Relaxed structures: Hg0.6875Cd0.3125Te/Hg0.375Cd0.625S0.25Te0.75 on CdTe(110)

Each layer is strained to the substrate's lattice, and an alloy is one quasirandom cell.

A superlattice of the two layers (Cd30Hg34S8Te56), relaxed in r2SCAN:
128
Lattice="9.232 0 0 0 13.056 0 0 0 36.0773" pbc="T T T"
Hg 0.001 6.61 0.979
Te 2.297 4.929 1.105
Te 6.937 4.946 1.095
Te 2.297 11.365 1.099
Te 6.962 11.401 1.117
Hg 4.618 13.014 1.114
Hg 4.616 6.56 1.204
Hg 0.034 13.052 1.239
Te 4.602 1.638 3.403
Hg 2.31 3.329 3.428
Hg 6.923 3.267 3.382
Te 0.017 8.181 3.356
Cd 6.929 9.791 3.436
Te 0.016 1.661 3.496
Te 4.613 8.184 3.504
Hg 2.316 9.851 3.469
Hg 4.623 0.046 5.744
Te 6.922 4.898 5.715
Hg 9.223 6.55 5.673
Te 6.927 11.438 5.738
Cd 9.225 0.017 5.786
Te 2.309 4.92 5.761
Cd 4.623 6.532 5.785
Te 2.309 11.458 5.783
Te 9.227 8.17 8.023
Te 4.621 1.656 8.068
Te 9.229 1.655 8.077
Hg 2.307 3.286 8.072
Hg 6.928 3.301 8.053
Te 4.621 8.185 8.067
Cd 2.304 9.792 8.066
Cd 6.928 9.813 8.051
Hg 4.617 0.008 10.375
Hg 9.23 0.008 10.372
Te 2.301 4.928 10.375
Te 6.929 4.921 10.374
Hg 4.618 6.543 10.374
Hg 9.227 6.576 10.374
Te 2.305 11.427 10.371
Te 6.926 11.423 10.373
Te 4.618 1.654 12.68
Te 9.226 1.656 12.667
Hg 2.304 3.285 12.678
Hg 6.924 3.301 12.697
Te 4.625 8.189 12.675
Te 9.22 8.167 12.724
Hg 2.297 9.799 12.689
Cd 6.928 9.824 12.7
Cd 9.222 0.021 14.961
Hg 4.619 0.058 15.015
Te 2.313 4.92 14.988
Te 6.911 4.901 15.031
Cd 4.618 6.548 14.961
Te 6.922 11.446 15.014
Te 2.305 11.464 14.981
Hg 9.22 6.534 15.065
Te 0.014 1.676 17.248
Hg 2.312 3.344 17.337
Te 4.605 8.19 17.251
Cd 2.307 9.834 17.275
Cd 6.925 9.795 17.313
Te 4.598 1.646 17.357
Hg 6.918 3.276 17.376
Te 0.011 8.183 17.383
Cd 4.614 6.566 19.548
Hg 9.229 13.054 19.491
Te 2.279 11.372 19.631
Hg 4.625 12.994 19.634
Te 2.287 4.957 19.651
Te 6.932 4.964 19.658
Te 6.957 11.376 19.65
Hg 9.216 6.642 19.777
Te 9.16 1.651 21.806
Te 4.658 8.213 21.825
Cd 2.107 9.536 21.836
Te 4.683 1.638 21.913
Cd 2.3 3.173 21.879
Cd 6.932 3.402 22.02
S 9.154 8.164 21.962
Cd 7.091 9.745 21.981
Te 2.258 5.039 23.998
S 6.992 5.014 24.04
Cd 4.791 6.367 23.965
S 6.976 11.31 24.032
Te 2.276 11.376 23.97
Cd 4.828 12.76 24.015
Hg 9.076 12.866 23.963
Cd 9.081 6.635 24.075
Te 4.67 1.627 26.138
Te 9.182 1.668 26.118
Cd 6.925 3.395 26.068
Te 4.627 8.182 26.128
Cd 2.312 3.228 26.155
S 9.169 8.154 26.185
Hg 2.112 9.619 26.159
Hg 7.031 9.707 26.171
Hg 0.023 0.023 28.396
Te 2.273 4.968 28.415
Te 6.946 4.99 28.414
Cd 4.613 6.573 28.422
Hg 9.216 6.689 28.385
Te 2.263 11.334 28.427
Te 6.989 11.373 28.437
Hg 4.624 12.969 28.412
S 9.167 8.152 30.643
Te 4.673 1.632 30.685
Te 9.184 1.664 30.69
Cd 2.31 3.226 30.669
Te 4.655 8.221 30.687
Cd 2.102 9.553 30.654
Cd 6.936 3.393 30.757
Cd 7.104 9.729 30.753
Cd 9.086 6.628 32.749
Te 2.265 5.036 32.827
S 6.996 5.01 32.781
Cd 4.796 6.362 32.814
S 6.987 11.304 32.803
Te 2.28 11.371 32.803
Cd 4.836 12.747 32.792
Hg 9.085 12.868 32.849
Cd 6.935 3.4 34.803
Te 4.694 1.627 34.896
Cd 2.316 3.165 34.94
S 9.155 8.121 34.88
Hg 2.098 9.544 34.95
Hg 7.061 9.706 34.938
Te 9.169 1.65 35.004
Te 4.641 8.18 34.98
